Relaxed structures: Pnma LaGaO3(001) on I-42d CuAlS2(110)

2 cells of LaGaO3(001) on 2 of CuAlS2(110), with [010] along [1-10]; the film is strained by −4.0% and −4.9% in the plane and +3.5% along its normal. The learned potential PET-MAD placed the film on the substrate, for up to three pairs of terminations. DFT then relaxed up to 6 Å on each side of the interface, with the rest of the substrate held and the rest of the film rigid, and the same atoms of each slab alone.

The interface (20 Al, 20 Cu, 28 Ga, 28 La, 84 O and 40 S atoms), relaxed in r2SCAN+rVV10:
220
Lattice="4.3384 6.0726 0 -8.5 6.0726 0 0 0 51.2" pbc="T T F"
S -7.418 5.329 6.757
S -0.998 5.329 6.757
S -3.199 2.352 7.13
S -5.279 8.424 7.13
Al -1.331 3.421 7.678
Cu -5.635 6.247 7.668
Cu 0.784 6.247 7.668
Al -3.411 9.493 7.678
Cu -1.886 5.835 8.778
Cu -3.966 11.908 8.778
S 0.036 2.184 8.938
S -2.045 8.257 8.938
Al 2.129 3.019 8.959
S -4.165 5.283 9.03
S 2.254 5.283 9.03
Al 0.048 9.092 8.959
Cu -1.04 3.022 10.784
Al -5.267 6.083 10.825
Al 1.153 6.083 10.825
S -5.289 8.342 10.825
S 1.13 8.342 10.825
Cu -3.121 9.095 10.784
S -7.402 5.323 10.854
S -0.983 5.323 10.854
Al 0 0 12.697
S 0.008 2.257 12.722
Cu -4.25 3.036 12.697
Cu 2.169 3.036 12.697
S -4.214 5.333 12.672
S 2.205 5.333 12.672
Al -2.081 6.073 12.697
S -2.073 8.33 12.722
S -1.033 5.293 14.538
S -3.114 11.366 14.538
S -3.173 2.297 14.588
Al -1.04 3.036 14.563
Cu -5.29 6.073 14.563
Cu 1.129 6.073 14.563
S -5.254 8.37 14.588
Al -3.121 9.109 14.563
Cu 0 0 16.429
S 0.036 2.297 16.404
Al -4.25 3.036 16.429
Al 2.169 3.036 16.429
Cu -2.081 6.073 16.429
S -2.045 8.37 16.404
S -4.242 5.293 16.453
S 2.177 5.293 16.453
Cu -1.04 3.036 18.294
S -7.423 5.333 18.319
S -1.004 5.333 18.319
Al -5.29 6.073 18.294
Al 1.129 6.073 18.294
S -5.283 8.33 18.27
S 1.136 8.33 18.27
Cu -3.121 9.109 18.294
Al 0.003 0.008 20.149
S 0.04 2.262 20.138
S 2.225 5.287 20.119
Al -2.087 6.101 20.147
Cu -4.251 3.065 20.163
S -4.217 5.354 20.157
S -2.065 8.358 20.175
Cu -6.285 9.059 20.226
Cu 1.126 6.084 21.939
S -3.16 2.279 22.021
Al -1.055 3.024 21.96
S -7.397 5.327 21.979
S -1.031 5.295 21.984
Al -3.101 9.135 22.031
Cu -5.189 6.062 22.135
S -5.211 8.362 22.16
Cu -0.292 0.271 23.398
Cu -2.556 6.135 23.413
S 0.196 2.422 23.711
S -1.998 8.321 23.802
S 2.08 5.473 23.94
S -4.404 4.983 23.996
Al 0.45 8.764 24.142
Al -5.945 9.391 24.055
O -4.346 9.709 25.042
O -2.417 3.291 25.145
O 0.197 7.216 25.126
O -6.392 6.583 25.326
La -0.189 4.544 25.732
O 1.94 3.041 25.779
O -2.114 5.945 25.924
La -4.27 7.377 25.853
La -2.291 10.559 26.09
Ga 1.026 1.475 26.447
Ga -3.3 4.479 26.391
La 2.16 7.439 26.448
Ga -1.12 7.516 26.441
Ga 3.095 4.435 26.458
O 4.12 6.041 26.654
O -0.348 9.259 26.661
O -0.171 2.638 27.361
O 1.627 5.122 27.46
O -4.329 5.674 27.537
O -2.603 8.107 27.49
O -2.363 3.959 27.961
O -0.317 6.813 27.976
O -4.65 9.748 27.966
O -6.621 7.13 28.068
O -2.183 10.563 28.665
O 2.155 7.471 28.812
Ga -1.2 3.002 29.133
Ga -5.452 6.037 29.111
Ga -3.285 9.047 29.103
La 1.943 3.058 29.229
Ga 0.953 6.02 29.153
La -2.31 6.062 29.163
La -0.05 9.057 29.168
La -4.236 12.037 29.222
O -0.128 4.508 29.547
O -4.345 7.53 29.59
O -0.188 1.989 30.473
O -4.473 5.003 30.479
O 2.227 5.408 30.507
O -2.004 8.472 30.482
O -2.343 3.455 30.691
O -6.59 6.474 30.709
O 0.15 6.963 30.686
O -4.101 10.002 30.671
O 2.032 2.969 31.581
O -2.218 6.005 31.581
Ga 0.936 1.46 32.008
Ga -3.314 4.497 32.008
La -0.139 4.527 32.001
Ga 3.105 4.497 32.007
Ga -1.145 7.534 32.007
La 2.101 7.507 32.017
La -4.389 7.563 32.001
La -2.149 10.543 32.017
O 4.18 6.024 32.434
O -0.07 9.06 32.434
O -0.022 2.5 33.348
O -4.272 5.537 33.348
O 1.835 5.06 33.366
O -2.415 8.097 33.366
O -2.148 4.017 33.518
O -0.29 6.578 33.498
O -6.398 7.054 33.518
O -4.54 9.614 33.498
O 2.055 7.541 34.432
O -2.195 10.578 34.432
Ga -1.189 2.979 34.858
La 1.986 3.007 34.866
Ga -5.439 6.015 34.858
La -2.264 6.043 34.866
Ga 0.98 6.015 34.858
La 4.226 5.989 34.85
La -0.024 9.026 34.85
Ga -3.27 9.051 34.858
O -0.093 4.487 35.285
O -4.343 7.524 35.285
O -0.228 1.94 36.196
O -4.478 4.977 36.196
O 2.252 5.452 36.215
O -1.998 8.488 36.215
O -2.354 3.458 36.369
O -6.604 6.494 36.369
O 0.128 6.97 36.351
O -4.122 10.006 36.351
O 2.032 2.969 37.282
O -2.218 6.005 37.282
Ga 0.936 1.46 37.708
Ga -3.314 4.497 37.708
La -0.139 4.527 37.702
Ga 3.105 4.497 37.707
Ga -1.145 7.534 37.707
La 2.101 7.507 37.717
La -4.389 7.563 37.702
La -2.149 10.543 37.717
O 4.18 6.024 38.134
O -0.07 9.06 38.134
O -0.022 2.5 39.048
O -4.272 5.537 39.048
O 1.835 5.06 39.067
O -2.415 8.097 39.067
O -2.145 4.024 39.212
O -0.3 6.573 39.195
O -6.395 7.06 39.212
O -4.55 9.609 39.195
O 2.026 7.564 40.151
O -2.224 10.601 40.151
La 4.236 5.984 40.526
La -0.014 9.021 40.526
Ga -1.198 2.99 40.554
La 2.012 2.991 40.615
Ga -5.448 6.026 40.554
La -2.238 6.027 40.615
Ga 0.972 6.022 40.555
Ga -3.278 9.058 40.555
O -0.063 4.47 40.962
O -4.313 7.506 40.962
O -0.182 1.949 41.806
O -4.432 4.985 41.806
O 2.281 5.405 41.815
O -1.969 8.441 41.815
O -2.333 3.546 42.096
O -6.583 6.582 42.096
O 0.072 6.92 42.09
O -4.178 9.957 42.09
O -2.088 5.917 43.341
O -6.338 8.954 43.341
Ga 0.776 1.488 43.383
Ga -3.474 4.524 43.383
La -0.087 4.489 43.393
Ga 3.028 4.644 43.387
La -4.337 7.525 43.393
Ga -1.222 7.68 43.387
La 2.078 7.526 43.532
La -2.172 10.562 43.532
O 0.16 8.896 43.959
O -4.09 11.932 43.959
O -0.412 2.501 44.457
O 1.682 5.439 44.464
O -4.662 5.537 44.457
O -2.568 8.476 44.464

The strained slab of Pnma LaGaO3(001) alone (28 Ga, 28 La and 84 O atoms), relaxed in r2SCAN+rVV10:
140
Lattice="4.3384 6.0726 0 -8.5 6.0726 0 0 0 33.6" pbc="T T F"
O -1.944 3.442 7.21
O -6.194 6.478 7.21
O 0.303 6.582 7.206
O -3.947 9.619 7.206
O 1.843 3.11 7.716
O -2.408 6.146 7.715
La -0.086 4.487 8.104
La -4.336 7.524 8.104
Ga -3.126 4.452 8.279
O 4.083 6.092 8.324
Ga -1.037 7.372 8.277
Ga -7.376 7.488 8.279
La 2.091 7.517 8.252
O -0.167 9.129 8.324
Ga -5.287 10.409 8.277
La -2.159 10.553 8.253
O -0.018 2.393 9.55
O -4.268 5.429 9.549
O 1.921 5.097 9.558
O -2.329 8.133 9.557
O -0.293 6.608 9.848
O -4.542 9.644 9.848
O -2.17 3.992 9.855
O -6.42 7.028 9.856
O 2.052 7.543 10.694
O -2.197 10.579 10.694
La 4.231 5.984 11.041
La -0.019 9.021 11.041
Ga -1.153 2.95 11.1
La 2.006 2.991 11.133
Ga -5.403 5.987 11.101
La -2.244 6.027 11.133
Ga 1.018 5.992 11.099
Ga -3.232 9.029 11.099
O -0.027 4.443 11.5
O -4.277 7.479 11.5
O -0.204 1.909 12.433
O -4.454 4.945 12.433
O 2.301 5.438 12.446
O -1.949 8.474 12.446
O -2.312 3.456 12.617
O -6.562 6.492 12.617
O 0.157 6.936 12.604
O -4.093 9.972 12.604
O 2.056 2.952 13.52
O -2.194 5.989 13.52
Ga 0.96 1.444 13.947
Ga -3.29 4.481 13.947
La -0.115 4.511 13.94
Ga 3.129 4.481 13.946
La -4.365 7.547 13.94
Ga -1.121 7.518 13.946
La 2.125 7.491 13.956
La -2.125 10.527 13.956
O 4.204 6.008 14.372
O -0.046 9.044 14.372
O 0.002 2.484 15.287
O 1.859 5.044 15.305
O -4.248 5.52 15.287
O -2.391 8.08 15.305
O -0.265 6.562 15.437
O -4.515 9.598 15.437
O -2.123 4.001 15.457
O -6.373 7.038 15.457
O 2.079 7.525 16.37
O -2.171 10.562 16.37
Ga -1.165 2.962 16.797
La 2.011 2.991 16.805
Ga -5.415 5.999 16.797
La -2.239 6.027 16.805
Ga 1.005 5.999 16.797
La 4.25 5.973 16.789
Ga -3.245 9.035 16.797
La 0 9.01 16.789
O -0.069 4.471 17.223
O -4.319 7.508 17.223
O -0.204 1.924 18.135
O -4.454 4.961 18.135
O 2.277 5.435 18.154
O -1.973 8.472 18.154
O -2.33 3.442 18.308
O -6.58 6.478 18.308
O 0.153 6.954 18.29
O -4.097 9.99 18.29
O 2.056 2.952 19.22
O -2.194 5.989 19.22
Ga 0.96 1.444 19.647
Ga -3.29 4.481 19.647
La -0.115 4.511 19.64
Ga 3.129 4.481 19.646
La -4.365 7.547 19.64
Ga -1.121 7.518 19.646
La 2.125 7.491 19.656
La -2.125 10.527 19.656
O 4.204 6.008 20.073
O -0.046 9.044 20.073
O 0.002 2.484 20.987
O 1.859 5.044 21.005
O -4.248 5.52 20.987
O -2.391 8.08 21.005
O -0.276 6.557 21.134
O -4.526 9.593 21.134
O -2.121 4.008 21.151
O -6.371 7.044 21.151
O 2.05 7.548 22.09
O -2.2 10.585 22.09
Ga -1.173 2.974 22.493
Ga -5.423 6.01 22.493
Ga 0.996 6.006 22.494
La 4.26 5.968 22.465
Ga -3.254 9.042 22.494
La 0.01 9.005 22.465
La 2.037 2.975 22.553
La -2.213 6.011 22.553
O -0.039 4.454 22.9
O -4.289 7.49 22.9
O -0.158 1.933 23.745
O -4.408 4.969 23.745
O 2.306 5.389 23.753
O -1.944 8.425 23.753
O -2.309 3.53 24.035
O -6.559 6.566 24.035
O 0.096 6.904 24.028
O -4.154 9.941 24.028
Ga 0.801 1.472 25.321
Ga -3.449 4.508 25.321
La -0.062 4.473 25.331
Ga 3.053 4.628 25.325
O -2.064 5.901 25.28
La -4.312 7.509 25.331
Ga -1.197 7.664 25.325
O -6.314 8.937 25.28
La 2.102 7.51 25.471
La -2.148 10.546 25.471
O 0.185 8.88 25.898
O -4.065 11.916 25.898
O -0.388 2.484 26.396
O 1.706 5.423 26.402
O -4.638 5.521 26.396
O -2.544 8.459 26.402

The interface (20 Al, 20 Cu, 28 Ga, 28 La, 84 O and 40 S atoms), relaxed in r2SCAN+rVV10:
220
Lattice="4.3384 6.0726 0 -8.5 6.0726 0 0 0 51.84" pbc="T T F"
S -7.418 5.329 6.757
S -0.998 5.329 6.757
S -3.199 2.352 7.13
S -5.279 8.424 7.13
Al -1.331 3.421 7.678
Cu -5.635 6.247 7.668
Cu 0.784 6.247 7.668
Al -3.411 9.493 7.678
Cu -1.886 5.835 8.778
Cu -3.966 11.908 8.778
S 0.036 2.184 8.938
S -2.045 8.257 8.938
Al 2.129 3.019 8.959
S -4.165 5.283 9.03
S 2.254 5.283 9.03
Al 0.048 9.092 8.959
Cu -1.04 3.022 10.784
Al -5.267 6.083 10.825
Al 1.153 6.083 10.825
S -5.289 8.342 10.825
S 1.13 8.342 10.825
Cu -3.121 9.095 10.784
S -7.402 5.323 10.854
S -0.983 5.323 10.854
Al 0 0 12.697
S 0.008 2.257 12.722
Cu -4.25 3.036 12.697
Cu 2.169 3.036 12.697
S -4.214 5.333 12.673
S 2.205 5.333 12.673
Al -2.081 6.073 12.697
S -2.073 8.33 12.722
S -1.033 5.293 14.538
S -3.114 11.366 14.538
S -3.173 2.297 14.588
Al -1.04 3.036 14.563
Cu -5.29 6.073 14.563
Cu 1.129 6.073 14.563
S -5.254 8.37 14.588
Al -3.121 9.109 14.563
Cu 0 0 16.429
S 0.036 2.297 16.404
Al -4.25 3.036 16.429
Al 2.169 3.036 16.429
Cu -2.081 6.073 16.429
S -2.045 8.37 16.404
S -4.242 5.293 16.453
S 2.177 5.293 16.453
Cu -1.04 3.036 18.295
S -7.423 5.333 18.319
S -1.004 5.333 18.319
Al -5.29 6.073 18.295
Al 1.129 6.073 18.295
S -5.283 8.33 18.27
S 1.136 8.33 18.27
Cu -3.121 9.109 18.295
Al -0.011 0.014 20.144
S -4.202 5.314 20.129
S 2.196 5.336 20.142
S 0.021 2.276 20.169
Al -2.074 6.072 20.174
S -2.057 8.331 20.163
Cu -6.311 9.11 20.185
Cu 0.106 9.091 20.185
Al -1.022 3.074 22.011
Cu -5.263 6.038 22.005
Cu 1.139 6.086 22.043
Al -3.118 9.104 21.998
S -3.094 11.361 21.962
S -3.145 2.316 22.088
S -1.052 5.33 22.057
S -5.22 8.321 22.058
Cu 3.915 6.179 23.359
S 0.039 2.282 23.817
Cu -2.354 6.069 23.783
S -1.989 8.361 23.79
Al -4.223 3.186 23.867
S 2.03 5.187 23.929
Al -6.323 9.069 23.868
S -4.511 5.388 24.05
O -3.756 2.775 25.524
O -5.982 8.669 25.589
O -1.834 5.771 25.851
O -1.187 0.932 26.034
O -3.577 9.582 26.322
La 2.653 4.962 26.74
La -1.439 7.9 26.667
La -3.681 4.885 26.84
O 0.605 6.369 26.757
Ga 1.705 7.914 26.805
La 0.536 1.896 26.937
Ga -4.754 8.089 26.866
Ga -0.589 4.993 27.015
O -5.876 6.332 27.029
Ga -2.637 10.929 27.069
O -1.536 3.385 27.179
O -3.44 7.249 27.887
O 0.791 4.168 28.128
O 0.416 8.594 28.235
O -3.902 11.607 28.236
O -1.748 10.022 28.397
O -5.538 8.752 28.462
O -1.34 5.71 28.609
O 2.492 7.167 28.6
O -3.769 4.951 29.332
O 0.594 1.829 29.387
La -1.627 3.356 29.698
Ga 1.616 3.376 29.748
La -5.871 6.418 29.714
La 0.603 6.443 29.736
Ga -0.462 9.456 29.726
Ga -2.632 6.393 29.78
Ga 3.76 6.44 29.781
La -3.669 9.445 29.806
O 2.705 4.877 30.138
O -1.605 7.955 30.126
O -3.956 7.054 31.015
O -3.579 2.823 31.146
O 0.304 3.982 31.056
O -7.817 5.838 31.142
O -5.696 4.361 31.18
O -1.412 1.305 31.265
O -1.852 5.516 31.342
O -6.054 8.527 31.283
O 0.558 6.422 32.173
O -3.692 9.459 32.173
La 0.491 1.886 32.609
La -3.759 4.923 32.609
Ga -0.513 4.896 32.6
La 2.736 4.873 32.593
Ga -4.763 7.933 32.6
La -1.514 7.91 32.593
Ga 1.657 7.933 32.599
Ga -2.593 10.97 32.599
O -1.586 3.372 33.026
O -5.836 6.409 33.026
O 0.781 4.327 33.94
O -3.469 7.364 33.94
O 2.601 6.914 33.958
O -1.649 9.95 33.958
O -1.345 5.845 34.11
O 0.475 8.432 34.09
O -5.595 8.881 34.11
O -3.775 11.469 34.09
O 0.538 1.854 35.024
O -3.712 4.89 35.024
La -1.634 3.405 35.442
La -5.883 6.441 35.442
Ga 1.612 3.379 35.45
Ga -2.638 6.415 35.45
La 0.609 6.392 35.458
Ga 3.781 6.415 35.45
La -3.64 9.428 35.458
Ga -0.469 9.451 35.45
O 2.684 4.905 35.877
O -1.566 7.941 35.877
O -1.503 1.363 36.807
O 0.318 3.951 36.788
O -5.753 4.4 36.807
O -3.932 6.987 36.788
O -3.628 2.882 36.943
O -7.878 5.919 36.943
O -1.807 5.468 36.961
O -6.057 8.505 36.961
O 0.558 6.422 37.874
O -3.692 9.459 37.874
La 0.491 1.886 38.309
La -3.759 4.923 38.309
Ga -0.513 4.896 38.3
La 2.736 4.873 38.294
Ga -4.763 7.933 38.3
La -1.514 7.91 38.294
Ga 1.657 7.933 38.299
Ga -2.593 10.97 38.299
O -1.586 3.372 38.726
O -5.836 6.409 38.726
O 0.781 4.327 39.64
O -3.469 7.364 39.64
O 2.601 6.914 39.659
O 0.444 8.452 39.701
O -1.649 9.95 39.659
O -3.805 11.488 39.701
O -1.348 5.802 39.846
O -5.598 8.838 39.846
O 0.516 1.87 40.753
O -3.734 4.907 40.753
La -1.593 3.393 41.106
La -5.843 6.43 41.106
Ga 3.791 6.417 41.144
Ga -0.459 9.454 41.144
Ga 1.625 3.372 41.16
Ga -2.625 6.408 41.16
La 0.609 6.418 41.18
La -3.641 9.454 41.18
O 2.703 4.903 41.518
O -1.547 7.939 41.518
O 0.305 4.077 42.331
O -3.945 7.113 42.331
O -3.491 2.722 42.35
O -7.741 5.758 42.35
O -1.419 1.229 42.757
O -5.669 4.265 42.757
O -1.792 5.542 42.82
O -6.042 8.578 42.82
O 0.578 6.421 43.843
O -3.672 9.457 43.843
Ga -2.814 2.028 43.962
Ga -0.386 4.738 43.962
La 2.695 4.896 43.959
Ga -7.064 5.064 43.962
Ga -4.636 7.774 43.962
La -1.555 7.933 43.959
La 0.515 1.862 44.207
La -3.735 4.898 44.207
O -1.59 3.364 44.492
O -5.84 6.401 44.492
O 0.953 3.969 45.079
O -3.297 7.006 45.079
O 0.178 8.87 45.083
O -4.072 11.906 45.083

The strained slab of Pnma LaGaO3(001) alone (28 Ga, 28 La and 84 O atoms), relaxed in r2SCAN+rVV10:
140
Lattice="4.3384 6.0726 0 -8.5 6.0726 0 0 0 33.6" pbc="T T F"
O -1.226 0.936 7.173
O -5.476 3.972 7.173
O -1.966 5.824 7.183
O -6.216 8.861 7.183
O 0.566 6.425 7.797
O -3.684 9.461 7.797
La 2.699 4.902 8.04
La -1.551 7.938 8.04
La 0.525 1.865 8.278
La -3.725 4.902 8.278
Ga -0.64 5.056 8.298
Ga 1.782 7.78 8.288
Ga -4.89 8.093 8.298
Ga -2.468 10.816 8.288
O -1.604 3.381 8.407
O -5.854 6.418 8.407
O 0.767 4.235 9.411
O -3.483 7.271 9.411
O 0.38 8.593 9.438
O -3.87 11.63 9.438
O -1.321 5.709 9.943
O 2.467 7.112 9.918
O -5.571 8.745 9.943
O -1.783 10.149 9.918
O 0.532 1.859 10.73
O -3.718 4.895 10.73
La -1.619 3.379 11.053
Ga 1.602 3.384 11.098
La -5.869 6.415 11.053
Ga -2.649 6.42 11.098
La 0.575 6.417 11.147
Ga 3.779 6.419 11.096
La -3.675 9.453 11.147
Ga -0.471 9.456 11.096
O 2.696 4.898 11.477
O -1.555 7.934 11.477
O 0.298 4.013 12.382
O -3.952 7.049 12.382
O -3.552 2.791 12.456
O -7.802 5.827 12.456
O -1.411 1.298 12.599
O -5.661 4.334 12.599
O -1.837 5.517 12.676
O -6.087 8.553 12.676
O 0.557 6.423 13.526
O -3.693 9.46 13.526
La 2.735 4.874 13.946
La -1.515 7.911 13.946
La 0.49 1.887 13.962
La -3.76 4.924 13.962
Ga -0.514 4.897 13.953
Ga -4.764 7.934 13.953
Ga 1.655 7.934 13.952
Ga -2.595 10.97 13.952
O -1.588 3.373 14.379
O -5.838 6.41 14.379
O 0.78 4.329 15.293
O 2.6 6.915 15.311
O -3.47 7.365 15.293
O -1.651 9.951 15.311
O 0.474 8.434 15.443
O -3.776 11.47 15.443
O -1.346 5.846 15.463
O -5.596 8.882 15.463
O 0.537 1.855 16.377
O -3.713 4.891 16.377
La -1.635 3.406 16.795
Ga 1.61 3.38 16.803
La -5.885 6.442 16.795
Ga -2.64 6.416 16.803
La 0.608 6.393 16.811
Ga 3.78 6.416 16.803
La -3.642 9.429 16.811
Ga -0.47 9.452 16.803
O 2.682 4.906 17.23
O -1.568 7.942 17.23
O 0.317 3.952 18.141
O -3.933 6.989 18.141
O -1.504 1.364 18.16
O -5.754 4.401 18.16
O -3.629 2.883 18.296
O -1.808 5.469 18.314
O -7.879 5.92 18.296
O -6.058 8.505 18.314
O 0.557 6.423 19.227
O -3.693 9.46 19.227
La 2.735 4.874 19.647
La -1.515 7.911 19.647
La 0.49 1.887 19.662
La -3.76 4.924 19.662
Ga -0.514 4.897 19.653
Ga -4.764 7.934 19.653
Ga 1.655 7.934 19.652
Ga -2.595 10.97 19.652
O -1.588 3.373 20.079
O -5.838 6.41 20.079
O 0.78 4.329 20.993
O 2.6 6.915 21.012
O -3.47 7.365 20.993
O -1.651 9.951 21.012
O 0.443 8.453 21.054
O -3.807 11.489 21.054
O -1.349 5.803 21.199
O -5.599 8.839 21.199
O 0.515 1.871 22.106
O -3.736 4.907 22.106
La -1.595 3.394 22.459
Ga 1.623 3.373 22.513
La -5.845 6.431 22.459
Ga -2.627 6.409 22.513
La 0.607 6.419 22.533
Ga 3.79 6.418 22.497
La -3.643 9.455 22.533
Ga -0.46 9.454 22.497
O 2.701 4.904 22.871
O -1.549 7.94 22.871
O -3.493 2.723 23.703
O 0.303 4.078 23.684
O -7.743 5.759 23.703
O -3.947 7.114 23.684
O -1.42 1.23 24.11
O -5.67 4.266 24.11
O -1.793 5.543 24.173
O -6.043 8.579 24.173
O 0.577 6.422 25.196
O -3.673 9.458 25.196
Ga -2.815 2.029 25.315
Ga -0.387 4.739 25.315
La 2.694 4.897 25.312
Ga -7.065 5.065 25.315
Ga -4.637 7.776 25.315
La -1.556 7.934 25.312
La 0.514 1.863 25.56
La -3.736 4.899 25.56
O -1.591 3.365 25.845
O -5.841 6.402 25.845
O 0.952 3.97 26.432
O -3.298 7.007 26.432
O 0.176 8.871 26.436
O -4.074 11.908 26.436
